Relaxed structures from a DFT study of Si on N's site at the extrinsic stacking fault on (0001) in GaN (P63mc)

They can include metastable forms and reference structures, such as a clean host or a free molecule. Learned potentials proposed many of the starting structures, and made any amorphous part.

A guest at one site (Ga132N131Si, charge -1), relaxed in r2SCAN:
264
Lattice="9.551 -5.5143 0 0 11.0286 0 0 0 28.5262" pbc="T T T"
N 4.777 -2.757 1.938
N 7.961 -2.758 1.938
N 0.001 0 1.94
N 3.185 0 1.94
N 6.368 -0.001 1.938
N 1.593 2.757 1.94
N 4.776 2.756 1.938
N 7.96 2.757 1.938
N 0.001 5.514 1.938
N 3.184 5.514 1.938
N 6.368 5.514 1.938
N 1.593 8.272 1.938
Ga 6.369 -3.677 2.578
Ga 1.593 -0.92 2.58
Ga 4.777 -0.92 2.58
Ga 7.96 -0.92 2.578
Ga 0.001 1.838 2.58
Ga 3.185 1.838 2.58
Ga 6.368 1.838 2.578
Ga 1.593 4.596 2.58
Ga 4.776 4.595 2.578
Ga 7.96 4.595 2.58
Ga 0.001 7.352 2.578
Ga 3.185 7.352 2.578
N 6.369 -3.677 4.522
N 1.593 -0.921 4.525
N 4.778 -0.921 4.525
N 7.961 -0.92 4.522
N 0 1.838 4.525
N 3.186 1.838 4.525
N 6.368 1.837 4.522
N 1.593 4.597 4.525
N 4.776 4.595 4.522
N 7.958 4.594 4.525
N 0.001 7.352 4.522
N 3.185 7.352 4.522
Ga 7.958 -2.756 5.168
Ga 3.186 -0.001 5.166
Ga 6.371 0.001 5.167
Ga 9.55 0.001 5.167
Ga 1.593 2.758 5.166
Ga 4.779 2.758 5.168
Ga 7.96 2.754 5.167
Ga 3.187 5.516 5.167
Ga 6.366 5.515 5.167
Ga 1.593 8.268 5.168
Ga 4.777 8.268 5.167
Ga 0 11.028 5.166
N 7.956 -2.755 7.11
N 3.189 -0.003 7.108
N 6.375 0.002 7.109
N 9.547 0.004 7.109
N 1.593 2.761 7.108
N 4.781 2.759 7.11
N 7.959 2.75 7.109
N 3.19 5.519 7.109
N 6.362 5.516 7.109
N 9.548 5.512 7.108
N 1.593 8.266 7.11
N 4.778 8.264 7.109
Ga 9.548 -3.674 7.749
Ga 4.788 -0.926 7.745
Ga 3.188 1.84 7.749
Ga 1.593 4.608 7.745
Ga 7.949 4.588 7.745
Ga 1.593 10.105 7.749
Ga 7.962 -0.919 7.767
Ga 6.368 1.836 7.767
Ga 4.774 4.595 7.767
Ga 0 7.354 7.767
Ga 3.186 7.354 7.767
Ga 6.369 7.35 7.767
N 9.549 -3.675 9.686
N 4.804 -0.935 9.676
N 7.967 -0.921 9.711
N 3.187 1.839 9.686
N 6.364 1.833 9.711
N 9.55 1.845 9.711
N 1.593 4.626 9.676
N 4.77 4.593 9.711
N 7.933 4.579 9.676
N 6.373 7.347 9.711
N 3.187 7.359 9.711
N 1.593 10.106 9.686
Ga 3.212 -0.016 10.297
Ga 1.593 2.789 10.297
Ga 9.524 5.498 10.297
Ga 4.783 -2.758 10.361
Ga 7.966 -2.761 10.363
Ga 6.372 -0.006 10.361
Ga 4.771 2.754 10.363
Ga 7.953 2.756 10.361
Ga 0.004 5.52 10.361
Ga 3.182 5.52 10.361
Ga 6.364 5.508 10.361
Ga 1.593 8.278 10.363
N 3.24 -0.032 12.212
N 1.593 2.821 12.212
N 9.496 5.482 12.212
N 4.782 -2.76 12.306
N 7.963 -2.759 12.312
N 6.373 -0.004 12.306
N 4.774 2.755 12.312
N 7.954 2.754 12.306
N 0.002 5.52 12.306
N 3.184 5.52 12.306
N 6.363 5.51 12.306
N 1.593 8.274 12.312
Ga 1.593 0.919 12.718
Ga 7.964 -4.598 12.963
Ga 3.184 -1.834 12.963
Ga 6.369 -1.839 12.963
Ga 4.772 0.916 12.963
Ga 7.96 0.919 12.956
Ga 0.005 3.673 12.963
Ga 3.18 3.673 12.963
Ga 6.367 3.675 12.963
Ga 1.593 6.434 12.963
Ga 4.776 6.433 12.956
Ga 0.001 9.195 12.963
N 6.348 -1.827 14.917
N 9.49 -1.748 14.918
Si 1.593 0.919 14.915
N 4.886 0.927 14.918
N 7.96 0.919 14.907
N 9.505 3.577 14.918
N 6.388 3.688 14.917
N 3.247 3.766 14.918
N 1.593 6.41 14.916
N 4.776 6.433 14.907
N 7.851 6.442 14.918
N 3.231 9.092 14.918
Ga 9.356 -3.564 15.643
Ga 4.753 -0.906 15.557
Ga 7.911 -0.884 15.564
Ga 9.545 1.777 15.564
Ga 6.424 1.862 15.564
Ga 3.38 1.951 15.643
Ga 1.593 4.568 15.557
Ga 4.826 4.631 15.564
Ga 7.983 4.608 15.557
Ga 3.191 7.292 15.564
Ga 6.312 7.377 15.564
Ga 1.592 9.883 15.643
N 6.348 -3.661 17.53
N 4.767 -0.914 17.521
N 7.937 -0.91 17.53
N 6.388 1.853 17.53
N 1.593 4.584 17.521
N 4.799 4.604 17.53
N 7.969 4.6 17.521
N 0.004 7.327 17.53
N 3.181 7.327 17.53
N 9.489 -3.641 17.619
N 3.247 1.874 17.619
N 1.593 10.037 17.619
Ga 7.915 -2.731 18.212
Ga 0.009 0.004 18.156
Ga 3.176 0.005 18.156
Ga 6.354 0.015 18.163
Ga 9.545 -0.021 18.163
Ga 1.593 2.747 18.156
Ga 4.822 2.783 18.212
Ga 7.981 2.761 18.163
Ga 3.191 5.493 18.163
Ga 6.383 5.53 18.163
Ga 1.593 8.219 18.212
Ga 4.755 8.276 18.163
N 0.001 0 20.126
N 3.184 0 20.126
N 6.363 0.006 20.124
N 9.548 -0.009 20.124
N 1.593 2.756 20.126
N 7.969 2.758 20.124
N 3.188 5.506 20.124
N 6.374 5.521 20.124
N 4.767 8.272 20.124
N 7.939 -2.746 20.159
N 4.797 2.769 20.159
N 1.593 8.247 20.159
Ga 9.548 -3.674 20.746
Ga 3.188 1.84 20.746
Ga 1.593 10.105 20.746
Ga 4.771 -0.917 20.754
Ga 7.952 -0.911 20.766
Ga 6.38 1.84 20.766
Ga 9.548 1.826 20.766
Ga 1.593 4.589 20.754
Ga 4.784 4.604 20.766
Ga 7.965 4.598 20.754
Ga 3.188 7.341 20.766
Ga 6.357 7.355 20.766
N 4.777 -0.92 22.712
N 7.959 -0.915 22.72
N -0.001 1.838 22.708
N 3.186 1.838 22.708
N 6.372 1.837 22.72
N 9.549 1.834 22.72
N 1.593 4.596 22.712
N 4.778 4.599 22.72
N 7.959 4.594 22.712
N 3.187 7.349 22.72
N 6.364 7.351 22.72
N 1.593 10.108 22.708
Ga 4.775 -2.756 23.349
Ga 7.96 -2.758 23.34
Ga 0.002 0 23.338
Ga 3.183 0 23.338
Ga 6.366 0 23.349
Ga 1.593 2.755 23.338
Ga 4.776 2.757 23.34
Ga 7.961 2.758 23.349
Ga 0.001 5.512 23.349
Ga 3.184 5.512 23.349
Ga 6.37 5.514 23.349
Ga 1.593 8.271 23.34
N 4.776 -2.757 25.3
N 7.96 -2.758 25.295
N 0.001 0 25.294
N 3.184 0 25.293
N 6.367 0 25.3
N 1.593 2.756 25.294
N 4.776 2.757 25.295
N 7.961 2.758 25.3
N 0.001 5.513 25.3
N 3.184 5.513 25.3
N 6.369 5.514 25.3
N 1.593 8.271 25.295
Ga 6.369 -3.676 25.931
Ga 1.593 -0.919 25.928
Ga 4.775 -0.918 25.931
Ga 7.96 -0.92 25.931
Ga 0.001 1.837 25.928
Ga 3.184 1.837 25.928
Ga 6.368 1.838 25.931
Ga 1.593 4.593 25.931
Ga 4.777 4.594 25.931
Ga 7.962 4.596 25.931
Ga 0.002 7.352 25.931
Ga 3.184 7.352 25.931
N 6.368 -3.676 27.881
N 1.593 -0.919 27.879
N 4.776 -0.919 27.881
N 7.96 -0.92 27.881
N 0.001 1.837 27.879
N 3.184 1.837 27.879
N 6.368 1.838 27.881
N 1.593 4.594 27.881
N 4.777 4.595 27.881
N 7.961 4.595 27.881
N 0.001 7.352 27.881
N 3.184 7.352 27.881
Ga 4.776 -2.757 28.517
Ga 7.961 -2.758 28.517
Ga 0.001 0 28.518
Ga 3.184 0 28.518
Ga 6.368 0 28.517
Ga 1.593 2.756 28.518
Ga 4.776 2.756 28.517
Ga 7.96 2.757 28.517
Ga 0.001 5.514 28.517
Ga 3.184 5.514 28.517
Ga 6.369 5.514 28.517
Ga 1.593 8.272 28.517

A guest at one site (Ga132N131Si, charge -1), relaxed in r2SCAN:
264
Lattice="9.551 -5.5143 0 0 11.0286 0 0 0 28.5262" pbc="T T T"
N 4.774 -2.757 1.928
N 7.959 -2.756 1.932
N 0 0 1.933
N 3.185 -0.001 1.932
N 6.367 0 1.93
N 1.592 2.758 1.932
N 4.776 2.758 1.928
N 7.958 2.756 1.932
N 0 5.513 1.928
N 3.183 5.514 1.93
N 6.366 5.514 1.932
N 1.593 8.271 1.932
Ga 6.365 -3.675 2.572
Ga 1.593 -0.92 2.576
Ga 4.777 -0.92 2.576
Ga 7.959 -0.917 2.576
Ga 0 1.839 2.576
Ga 3.186 1.839 2.572
Ga 6.365 1.837 2.576
Ga 1.592 4.598 2.576
Ga 4.773 4.594 2.576
Ga 7.958 4.595 2.576
Ga 0 7.35 2.572
Ga 3.186 7.351 2.576
N 6.362 -3.673 4.511
N 1.595 -0.921 4.519
N 4.78 -0.922 4.517
N 7.959 -0.914 4.517
N 0 1.842 4.519
N 3.188 1.841 4.511
N 6.363 1.835 4.517
N 1.592 4.601 4.517
N 4.771 4.593 4.517
N 7.956 4.593 4.519
N 0 7.347 4.511
N 3.188 7.35 4.517
Ga 4.774 -2.757 5.173
Ga 7.951 -2.752 5.156
Ga 0 0 5.162
Ga 3.192 0.005 5.156
Ga 6.367 0 5.174
Ga 7.959 2.748 5.156
Ga 1.6 2.762 5.157
Ga 4.776 2.758 5.173
Ga 0 5.513 5.173
Ga 3.183 5.514 5.174
Ga 6.359 5.519 5.156
Ga 1.592 8.262 5.156
N 4.773 -2.756 7.117
N 7.942 -2.747 7.091
N 0 0 7.104
N 3.201 0.01 7.091
N 6.367 0 7.116
N 7.959 2.737 7.091
N 1.609 2.767 7.091
N 4.778 2.759 7.117
N 0 5.511 7.117
N 3.183 5.514 7.116
N 6.35 5.524 7.091
N 1.592 8.251 7.091
Ga 1.62 -0.935 7.708
Ga 0 1.871 7.708
Ga 7.931 4.579 7.708
Ga 6.366 -3.676 7.767
Ga 4.777 -0.918 7.771
Ga 7.958 -0.918 7.771
Ga 3.184 1.839 7.767
Ga 6.368 1.837 7.771
Ga 1.593 4.596 7.771
Ga 4.774 4.596 7.771
Ga 0 7.352 7.767
Ga 3.183 7.351 7.771
N 1.65 -0.952 9.621
N 0 1.905 9.622
N 7.901 4.562 9.621
N 6.368 -3.677 9.715
N 4.78 -0.92 9.714
N 7.957 -0.914 9.714
N 3.183 1.838 9.715
N 6.364 1.834 9.714
N 1.594 4.6 9.714
N 4.771 4.595 9.714
N 3.187 7.349 9.714
N 0 7.354 9.715
Ga 0 0 10.119
Ga 4.774 -2.756 10.365
Ga 7.962 -2.761 10.369
Ga 3.179 -0.001 10.369
Ga 6.367 0 10.363
Ga 1.589 2.754 10.369
Ga 4.777 2.758 10.365
Ga 7.961 2.762 10.369
Ga 0 5.512 10.365
Ga 3.184 5.514 10.363
Ga 6.372 5.514 10.369
Ga 1.59 8.276 10.369
N 4.754 -2.745 12.319
N 7.896 -2.668 12.323
Si 0 0 12.319
N 3.293 0.01 12.323
N 6.367 0 12.313
N 7.913 2.658 12.323
N 1.655 2.847 12.323
N 4.797 2.77 12.319
N 0 5.49 12.319
N 3.184 5.515 12.313
N 6.258 5.525 12.323
N 1.637 8.172 12.323
Ga 7.764 -4.483 13.05
Ga 3.159 -1.824 12.96
Ga 6.317 -1.803 12.968
Ga 4.831 0.945 12.968
Ga 7.954 0.858 12.968
Ga 1.787 1.032 13.05
Ga 0 3.648 12.959
Ga 3.234 3.712 12.968
Ga 6.392 3.691 12.959
Ga 1.597 6.372 12.968
Ga 4.72 6.459 12.968
Ga 0 8.966 13.05
N 3.173 -1.832 14.924
N 6.344 -1.829 14.934
N 4.795 0.935 14.934
N 7.963 0.894 14.934
N 0 3.664 14.923
N 3.207 3.686 14.934
N 6.378 3.683 14.924
N 1.588 6.408 14.934
N 4.755 6.449 14.934
N 7.896 -4.559 15.025
N 1.655 0.955 15.025
N 0 9.118 15.025
Ga 6.322 -3.65 15.616
Ga 1.583 -0.914 15.561
Ga 4.759 -0.904 15.563
Ga 7.954 -0.941 15.563
Ga 0 1.828 15.561
Ga 6.389 1.845 15.563
Ga 3.229 1.864 15.616
Ga 1.597 4.574 15.563
Ga 4.792 4.61 15.563
Ga 7.968 4.601 15.561
Ga 0 7.3 15.616
Ga 3.162 7.359 15.563
N 1.593 -0.919 17.536
N 4.769 -0.913 17.526
N 7.957 -0.928 17.526
N 0 1.839 17.536
N 6.376 1.841 17.526
N 1.594 4.586 17.526
N 4.782 4.602 17.526
N 7.958 4.595 17.536
N 3.175 7.355 17.526
N 6.344 -3.663 17.566
N 3.206 1.851 17.566
N 0 7.326 17.566
Ga 7.957 -2.763 18.167
Ga 4.757 -2.746 18.176
Ga 0 0 18.162
Ga 3.18 0.004 18.167
Ga 6.367 0 18.156
Ga 1.594 2.752 18.167
Ga 4.794 2.768 18.176
Ga 7.965 2.758 18.167
Ga 0 5.493 18.175
Ga 3.184 5.514 18.156
Ga 6.371 5.519 18.167
Ga 1.586 8.272 18.167
N 4.768 -2.753 20.128
N 7.958 -2.758 20.123
N 0 0 20.121
N 3.183 0.001 20.123
N 6.367 0 20.115
N 1.592 2.756 20.123
N 4.783 2.761 20.128
N 7.96 2.757 20.123
N 0 5.506 20.128
N 3.184 5.514 20.115
N 6.368 5.515 20.123
N 1.591 8.271 20.123
Ga 6.364 -3.674 20.749
Ga 3.187 1.84 20.749
Ga 0 7.349 20.749
Ga 1.591 -0.919 20.751
Ga 4.774 -0.915 20.753
Ga 7.956 -0.922 20.753
Ga 0 1.837 20.751
Ga 6.371 1.837 20.753
Ga 1.594 4.592 20.753
Ga 4.776 4.599 20.753
Ga 7.96 4.596 20.751
Ga 3.18 7.351 20.753
N 6.366 -3.676 22.703
N 1.592 -0.919 22.705
N 4.776 -0.918 22.706
N 7.958 -0.919 22.706
N 0 1.838 22.705
N 3.184 1.839 22.703
N 6.368 1.837 22.706
N 1.593 4.595 22.706
N 4.775 4.597 22.706
N 7.959 4.595 22.705
N 0 7.351 22.703
N 3.182 7.351 22.706
Ga 4.775 -2.757 23.337
Ga 7.958 -2.758 23.337
Ga 0 0 23.338
Ga 3.183 0.001 23.337
Ga 6.367 0 23.34
Ga 1.592 2.756 23.337
Ga 4.776 2.757 23.337
Ga 7.96 2.757 23.337
Ga 0 5.514 23.337
Ga 3.183 5.514 23.34
Ga 6.368 5.515 23.337
Ga 1.591 8.271 23.337
N 4.775 -2.757 25.288
N 7.959 -2.758 25.288
N 0 0 25.289
N 3.183 0 25.288
N 6.367 0 25.289
N 1.592 2.757 25.288
N 4.775 2.757 25.288
N 7.959 2.757 25.288
N 0 5.514 25.288
N 3.183 5.514 25.289
N 6.367 5.514 25.288
N 1.591 8.272 25.288
Ga 6.367 -3.676 25.925
Ga 1.591 -0.919 25.925
Ga 4.775 -0.919 25.924
Ga 7.959 -0.92 25.924
Ga 0 1.838 25.925
Ga 3.184 1.838 25.925
Ga 6.367 1.838 25.924
Ga 1.592 4.595 25.924
Ga 4.776 4.595 25.924
Ga 7.959 4.595 25.925
Ga 0 7.352 25.925
Ga 3.183 7.353 25.924
N 6.367 -3.676 27.873
N 1.591 -0.919 27.873
N 4.775 -0.919 27.872
N 7.959 -0.919 27.872
N 0 1.838 27.873
N 3.183 1.838 27.873
N 6.367 1.838 27.872
N 1.592 4.595 27.872
N 4.775 4.595 27.872
N 7.959 4.595 27.873
N 0 7.352 27.873
N 3.183 7.352 27.872
Ga 4.775 -2.757 28.511
Ga 7.959 -2.757 28.513
Ga 0 0 28.514
Ga 3.184 0 28.513
Ga 6.367 0 28.512
Ga 1.591 2.757 28.513
Ga 4.776 2.757 28.511
Ga 7.959 2.757 28.513
Ga 0 5.514 28.511
Ga 3.183 5.514 28.512
Ga 6.367 5.514 28.513
Ga 1.592 8.271 28.513

A guest at one site (Ga132N131Si, charge -1), relaxed in r2SCAN:
264
Lattice="9.551 -5.5143 0 0 11.0286 0 0 0 28.5262" pbc="T T T"
Ga 4.776 -2.756 -0.002
Ga 7.961 -2.758 -0.002
Ga 7.959 2.756 -0.002
Ga 0.002 5.513 -0.002
Ga 6.367 5.513 -0.002
Ga 1.593 8.272 -0.002
N 4.776 -2.757 1.948
N 7.96 -2.758 1.948
N 0.001 0 1.946
N 3.184 0 1.946
N 6.368 0 1.946
N 1.593 2.756 1.946
N 4.776 2.756 1.946
N 7.959 2.756 1.948
N 0.001 5.513 1.948
N 3.184 5.513 1.946
N 6.367 5.513 1.948
N 1.592 8.272 1.948
Ga 6.368 -3.677 2.583
Ga 1.593 -0.919 2.584
Ga 4.776 -0.919 2.584
Ga 7.96 -0.92 2.583
Ga 0.001 1.837 2.584
Ga 3.184 1.838 2.583
Ga 6.367 1.837 2.584
Ga 1.593 4.594 2.584
Ga 4.776 4.594 2.584
Ga 7.96 4.595 2.583
Ga 0.001 7.352 2.583
Ga 3.184 7.352 2.583
N 6.368 -3.677 4.53
N 1.592 -0.92 4.531
N 4.777 -0.92 4.531
N 7.96 -0.92 4.531
N 0.001 1.837 4.531
N 3.184 1.837 4.531
N 6.368 1.837 4.531
N 1.593 4.595 4.531
N 4.776 4.595 4.531
N 7.959 4.594 4.531
N 0.001 7.352 4.53
N 3.184 7.352 4.531
Ga 4.777 -2.758 5.171
Ga 7.959 -2.758 5.171
Ga 3.184 -0.001 5.171
Ga 6.369 -0.001 5.172
Ga 1.592 2.757 5.171
Ga 4.777 2.757 5.171
Ga 7.961 2.756 5.171
Ga 0.001 5.515 5.171
Ga 3.184 5.515 5.172
Ga 6.368 5.515 5.171
Ga 1.592 8.27 5.171
Ga 0 11.027 5.172
N 4.778 -2.758 7.116
N 7.958 -2.759 7.116
N 3.184 -0.002 7.116
N 6.371 -0.002 7.117
N 1.591 2.757 7.116
N 4.777 2.757 7.116
N 7.961 2.755 7.116
N 0.001 5.516 7.116
N 3.184 5.517 7.117
N 6.367 5.516 7.116
N 9.549 5.512 7.117
N 1.59 8.27 7.116
Ga 6.368 -3.677 7.767
Ga 9.55 -3.677 7.758
Ga 4.778 -0.921 7.758
Ga 7.965 -0.922 7.759
Ga 3.184 1.837 7.757
Ga 6.37 1.837 7.758
Ga 1.592 4.597 7.758
Ga 4.777 4.597 7.758
Ga 7.955 4.592 7.759
Ga 0.001 7.352 7.767
Ga 3.184 7.357 7.759
Ga 1.591 10.107 7.758
N 6.368 -3.677 9.713
N 9.549 -3.68 9.7
N 4.781 -0.921 9.7
N 7.972 -0.927 9.7
N 3.184 1.837 9.698
N 6.371 1.834 9.7
N 1.594 4.599 9.7
N 4.775 4.599 9.7
N 7.947 4.587 9.701
N 0.001 7.352 9.713
N 3.184 7.366 9.701
N 1.588 10.108 9.7
Ga 3.184 -0.004 10.338
Ga 6.381 -0.008 10.334
Ga 1.59 2.758 10.338
Ga 4.779 2.758 10.338
Ga 3.184 5.529 10.334
Ga 9.538 5.506 10.334
Ga 4.777 -2.753 10.36
Ga 7.963 -2.761 10.36
Ga 7.956 2.753 10.36
Ga 0.005 5.512 10.36
Ga 6.364 5.512 10.36
Ga 1.592 8.275 10.36
N 7.966 -2.763 12.306
N 4.778 -2.75 12.306
N 3.184 -0.004 12.277
N 6.397 -0.017 12.267
N 1.59 2.758 12.277
N 4.779 2.758 12.277
N 7.954 2.751 12.306
N 0.009 5.511 12.306
N 3.184 5.547 12.267
N 6.36 5.511 12.306
N 9.523 5.497 12.267
N 1.591 8.279 12.306
Ga 1.563 0.902 12.888
Ga 4.805 0.902 12.888
Ga 3.184 3.709 12.888
Ga 3.184 -1.831 12.961
Ga 6.376 -1.839 12.957
Ga 7.964 0.912 12.957
Ga 0.007 3.672 12.961
Ga 6.361 3.672 12.961
Ga 9.544 3.675 12.957
Ga 1.596 6.44 12.957
Ga 4.773 6.44 12.957
Ga 7.955 6.426 12.957
N 1.535 0.885 14.801
N 4.833 0.885 14.802
N 3.184 3.742 14.802
N 3.184 -1.834 14.91
N 6.375 -1.841 14.902
N 7.965 0.913 14.902
N 0.004 3.673 14.91
N 6.364 3.673 14.91
N 9.544 3.674 14.902
N 1.595 6.44 14.902
N 4.774 6.44 14.902
N 7.955 6.427 14.902
Ga 3.184 1.837 15.294
Ga 6.368 -3.677 15.551
Ga 1.591 -0.914 15.559
Ga 4.777 -0.914 15.559
Ga 7.961 -0.921 15.563
Ga 0.005 1.833 15.559
Ga 6.363 1.833 15.559
Ga 1.598 4.592 15.559
Ga 4.77 4.593 15.559
Ga 7.958 4.594 15.563
Ga 0.001 7.352 15.551
Ga 3.184 7.354 15.563
N 6.368 -3.677 17.499
N 9.442 -3.672 17.513
N 4.827 -1.016 17.513
N 7.942 -0.909 17.518
Si 3.184 1.838 17.487
N 6.477 1.842 17.513
N 7.978 4.605 17.518
N 1.534 4.687 17.513
N 4.835 4.687 17.513
N 3.184 7.331 17.518
N 0.001 7.352 17.499
N 1.542 10.012 17.513
Ga 7.904 -2.738 18.161
Ga 3.184 -0.224 18.228
Ga 0.023 0.012 18.162
Ga 6.346 0.012 18.162
Ga 9.507 0.037 18.161
Ga 8.015 2.776 18.161
Ga 1.399 2.868 18.229
Ga 4.969 2.868 18.228
Ga 3.184 5.488 18.162
Ga 6.413 5.552 18.161
Ga 1.582 8.213 18.161
Ga 4.787 8.213 18.161
N 7.944 -2.752 20.125
N 0.006 0.002 20.127
N 6.363 0.002 20.127
N 9.539 0.01 20.125
N 7.975 2.762 20.125
N 3.184 5.507 20.127
N 6.381 5.524 20.125
N 1.59 8.254 20.125
N 4.779 8.254 20.125
N 3.184 -0.07 20.199
N 1.533 2.791 20.199
N 4.836 2.791 20.199
Ga 3.184 1.837 20.675
Ga 6.368 -3.677 20.768
Ga 9.527 -3.679 20.783
Ga 4.79 -0.94 20.783
Ga 7.955 -0.917 20.758
Ga 6.392 1.835 20.783
Ga 1.582 4.617 20.783
Ga 4.786 4.617 20.783
Ga 7.964 4.597 20.758
Ga 3.184 7.346 20.758
Ga 0.001 7.352 20.768
Ga 1.578 10.089 20.783
N 6.368 -3.677 22.724
N 9.539 -3.684 22.737
N 4.788 -0.927 22.737
N 7.962 -0.921 22.719
N 3.184 1.837 22.68
N 6.38 1.831 22.737
N 1.592 4.609 22.737
N 4.777 4.609 22.737
N 7.958 4.593 22.719
N 0.001 7.352 22.724
N 3.184 7.354 22.719
N 1.58 10.101 22.737
Ga 3.184 0.006 23.326
Ga 1.598 2.753 23.326
Ga 4.771 2.753 23.326
Ga 7.957 -2.756 23.357
Ga 6.374 -0.004 23.36
Ga 9.548 0.001 23.357
Ga 7.963 2.759 23.357
Ga 3.184 5.52 23.36
Ga 6.371 5.515 23.357
Ga 9.546 5.51 23.36
Ga 1.593 8.267 23.357
Ga 4.776 8.267 23.357
N 7.958 -2.756 25.311
N 3.184 0.001 25.293
N 6.37 -0.002 25.313
N 9.549 0 25.311
N 1.593 2.756 25.293
N 4.775 2.756 25.293
N 7.962 2.759 25.311
N 3.184 5.516 25.313
N 6.371 5.514 25.311
N 9.55 5.513 25.313
N 1.593 8.268 25.311
N 4.775 8.268 25.311
Ga 6.368 -3.677 25.942
Ga 1.596 -0.918 25.932
Ga 4.773 -0.918 25.932
Ga 7.959 -0.919 25.943
Ga 0.003 1.84 25.932
Ga 3.184 1.838 25.926
Ga 6.365 1.84 25.932
Ga 1.592 4.591 25.932
Ga 4.777 4.591 25.932
Ga 7.96 4.595 25.943
Ga 0.001 7.352 25.942
Ga 3.184 7.351 25.943
N 6.368 -3.677 27.893
N 1.594 -0.919 27.887
N 4.775 -0.919 27.887
N 7.96 -0.92 27.894
N 0.002 1.838 27.887
N 3.184 1.838 27.883
N 6.367 1.838 27.887
N 1.592 4.594 27.887
N 4.776 4.594 27.887
N 7.96 4.595 27.894
N 0.001 7.352 27.893
N 3.184 7.352 27.894
Ga 0.002 0 28.521
Ga 3.184 0.001 28.521
Ga 6.367 0 28.521
Ga 1.594 2.756 28.521
Ga 4.775 2.756 28.521
Ga 3.184 5.512 28.521
